Relaxed structures: Fm-3m Ag(111) on R-3c GaF3(01-12)

10 cells of Ag(111) on 3 of GaF3(01-12), with [1-21] along [01-1-1]; the film is strained by +4.1% and +0.4% in the plane and −1.6% along its normal. The learned potential PET-MAD placed the film on the substrate, for up to three pairs of terminations. DFT then relaxed up to 6 Å on each side of the interface, with the rest of the substrate held and the rest of the film rigid, and the same atoms of each slab alone.

The interface (Ag50F108Ga36), relaxed in r2SCAN+rVV10:
194
Lattice="0 5.2051 0 -14.4874 0 0 0 0 46.08" pbc="T T F"
F -12.692 4.509 6.838
F -7.863 4.509 6.838
F -3.034 4.509 6.838
F -10.452 0.238 8.114
F -5.623 0.238 8.114
F -0.794 0.238 8.114
F -11 2.786 8.056
F -6.17 2.786 8.056
F -1.341 2.786 8.056
Ga -12.028 4.38 8.447
Ga -7.199 4.38 8.447
Ga -2.37 4.38 8.447
Ga -9.661 1.753 8.786
Ga -4.832 1.753 8.786
Ga -0.003 1.753 8.786
F -12.926 0.807 9.052
F -8.097 0.807 9.052
F -3.268 0.807 9.052
F -13.514 3.287 9.063
F -8.685 3.287 9.063
F -3.856 3.287 9.063
F -11.461 4.224 10.312
F -6.631 4.224 10.312
F -1.802 4.224 10.312
F -10.379 1.61 10.471
F -5.55 1.61 10.471
F -0.721 1.61 10.471
F -12.97 2.462 11.677
F -8.141 2.462 11.677
F -3.312 2.462 11.677
F -13.597 5.069 11.671
F -8.768 5.069 11.671
F -3.938 5.069 11.671
Ga -12.062 4.059 12.117
Ga -7.233 4.059 12.117
Ga -2.404 4.059 12.117
Ga -14.481 1.45 12.194
Ga -9.652 1.45 12.194
Ga -4.822 1.45 12.194
F -11.194 0.453 12.634
F -6.365 0.453 12.634
F -1.536 0.453 12.634
F -10.537 3.056 12.634
F -5.708 3.056 12.634
F -0.879 3.056 12.634
F -13.83 1.268 13.919
F -9.001 1.268 13.919
F -4.172 1.268 13.919
F -12.73 3.871 13.919
F -7.901 3.871 13.919
F -3.072 3.871 13.919
F -11.194 2.083 15.204
F -6.365 2.083 15.204
F -1.536 2.083 15.204
F -10.537 4.686 15.204
F -5.708 4.686 15.204
F -0.879 4.686 15.204
Ga -9.658 1.087 15.685
Ga -4.829 1.087 15.685
Ga 0 1.087 15.685
Ga -12.073 3.69 15.685
Ga -7.244 3.69 15.685
Ga -2.415 3.69 15.685
F -12.951 0.091 16.166
F -8.122 0.091 16.166
F -3.293 0.091 16.166
F -13.609 2.693 16.166
F -8.78 2.693 16.166
F -3.95 2.693 16.166
F -10.316 0.906 17.451
F -5.486 0.906 17.451
F -0.657 0.906 17.451
F -11.415 3.508 17.451
F -6.586 3.508 17.451
F -1.757 3.508 17.451
F -12.951 1.721 18.736
F -8.122 1.721 18.736
F -3.293 1.721 18.736
F -13.609 4.324 18.736
F -8.78 4.324 18.736
F -3.95 4.324 18.736
Ga -9.658 0.725 19.217
Ga -4.829 0.725 19.217
Ga 0 0.725 19.217
Ga -12.073 3.327 19.217
Ga -7.244 3.327 19.217
Ga -2.415 3.327 19.217
F -10.537 2.331 19.697
F -5.708 2.331 19.697
F -0.879 2.331 19.697
F -11.194 4.934 19.697
F -6.365 4.934 19.697
F -1.536 4.934 19.697
F -13.83 0.543 20.982
F -9.001 0.543 20.982
F -4.172 0.543 20.982
F -12.73 3.146 20.982
F -7.901 3.146 20.982
F -3.072 3.146 20.982
F -11.194 1.359 22.267
F -6.365 1.359 22.267
F -1.536 1.359 22.267
F -10.537 3.961 22.267
F -5.708 3.961 22.267
F -0.879 3.961 22.267
Ga -12.074 2.964 22.727
Ga -7.245 2.963 22.727
Ga -2.416 2.964 22.727
Ga -9.663 0.359 22.764
Ga -4.835 0.359 22.764
Ga -0.006 0.359 22.764
F -13.599 1.959 23.221
F -8.769 1.957 23.223
F -3.938 1.957 23.223
F -12.963 4.555 23.229
F -8.132 4.555 23.231
F -3.302 4.557 23.227
F -10.303 0.183 24.549
F -5.472 0.192 24.55
F -0.644 0.185 24.548
F -11.394 2.801 24.481
F -6.565 2.79 24.48
F -1.737 2.793 24.482
F -8.175 1.038 25.819
F -13.006 1.051 25.802
F -8.832 3.553 25.844
F -4.002 3.566 25.816
F -3.356 1.052 25.857
F -13.657 3.568 25.869
Ga -12.079 2.619 26.203
Ga -7.253 2.612 26.2
Ga -2.427 2.636 26.205
Ga -0.034 0.013 26.355
Ga -9.692 5.198 26.352
Ga -4.87 5.197 26.357
F -11.259 4.178 26.82
F -6.44 4.176 26.803
F -1.6 4.196 26.814
F -10.663 1.585 26.85
F -5.839 1.582 26.87
F -1.009 1.605 26.852
F -4.19 4.984 28.013
F -13.825 5.128 28.015
F -9.001 5.063 28.01
Ag -12.522 1.221 29.966
Ag -9.668 1.233 30.007
Ag -6.755 1.202 29.983
Ag -0.985 1.193 29.99
Ag -3.836 1.263 29.992
Ag -13.998 3.708 30.011
Ag -8.173 3.722 29.979
Ag -11.118 3.78 29.979
Ag -5.329 3.769 29.996
Ag -2.392 3.767 29.963
Ag -13.997 2.078 32.279
Ag -11.101 2.091 32.276
Ag -8.204 2.091 32.282
Ag -5.302 2.091 32.278
Ag -2.407 2.099 32.278
Ag -12.549 4.708 32.258
Ag -9.65 4.694 32.253
Ag -6.755 4.707 32.261
Ag -3.855 4.706 32.252
Ag -0.959 4.698 32.258
Ag -13.997 0.399 34.569
Ag -11.1 0.399 34.569
Ag -8.203 0.399 34.569
Ag -5.305 0.399 34.569
Ag -2.407 0.399 34.569
Ag -12.549 3.002 34.569
Ag -9.651 3.002 34.569
Ag -6.754 3.002 34.569
Ag -3.856 3.002 34.569
Ag -0.959 3.002 34.569
Ag -12.548 1.302 36.869
Ag -9.65 1.302 36.869
Ag -6.753 1.302 36.869
Ag -3.855 1.302 36.869
Ag -0.958 1.302 36.869
Ag -13.996 3.905 36.869
Ag -11.099 3.905 36.869
Ag -8.201 3.905 36.869
Ag -5.304 3.905 36.869
Ag -2.406 3.905 36.869
Ag -13.996 2.208 39.178
Ag -11.099 2.208 39.178
Ag -8.202 2.208 39.178
Ag -5.304 2.208 39.178
Ag -2.407 2.208 39.178
Ag -12.548 4.811 39.178
Ag -9.65 4.811 39.178
Ag -6.753 4.811 39.178
Ag -3.855 4.811 39.178
Ag -0.958 4.811 39.178

The strained slab of Fm-3m Ag(111) alone (Ag50), relaxed in r2SCAN+rVV10:
50
Lattice="0 5.2051 0 -14.4874 0 0 0 0 22.4" pbc="T T F"
Ag -12.546 1.194 6.589
Ag -9.652 1.195 6.59
Ag -6.754 1.193 6.59
Ag -3.854 1.196 6.589
Ag -0.956 1.196 6.589
Ag -13.991 3.798 6.589
Ag -11.097 3.795 6.589
Ag -8.198 3.797 6.591
Ag -5.298 3.798 6.589
Ag -2.401 3.798 6.59
Ag -13.994 2.102 8.899
Ag -11.098 2.103 8.9
Ag -8.2 2.101 8.901
Ag -5.302 2.102 8.899
Ag -2.404 2.101 8.901
Ag -12.546 4.705 8.9
Ag -9.648 4.704 8.9
Ag -6.75 4.704 8.899
Ag -3.851 4.705 8.899
Ag -0.956 4.705 8.9
Ag -13.997 0.407 11.203
Ag -11.099 0.407 11.203
Ag -8.202 0.407 11.203
Ag -5.304 0.407 11.203
Ag -2.407 0.407 11.203
Ag -12.548 3.009 11.203
Ag -9.65 3.009 11.203
Ag -6.753 3.009 11.203
Ag -3.855 3.009 11.203
Ag -0.958 3.009 11.203
Ag -12.547 1.31 13.503
Ag -9.649 1.31 13.503
Ag -6.752 1.31 13.503
Ag -3.854 1.31 13.503
Ag -0.957 1.31 13.503
Ag -13.995 3.912 13.503
Ag -11.098 3.912 13.503
Ag -8.201 3.912 13.503
Ag -5.303 3.912 13.503
Ag -2.406 3.912 13.503
Ag -13.996 2.216 15.811
Ag -11.098 2.216 15.811
Ag -8.201 2.216 15.811
Ag -5.303 2.216 15.811
Ag -2.406 2.216 15.811
Ag -12.547 4.819 15.811
Ag -9.649 4.819 15.811
Ag -6.752 4.819 15.811
Ag -3.855 4.819 15.811
Ag -0.957 4.819 15.811
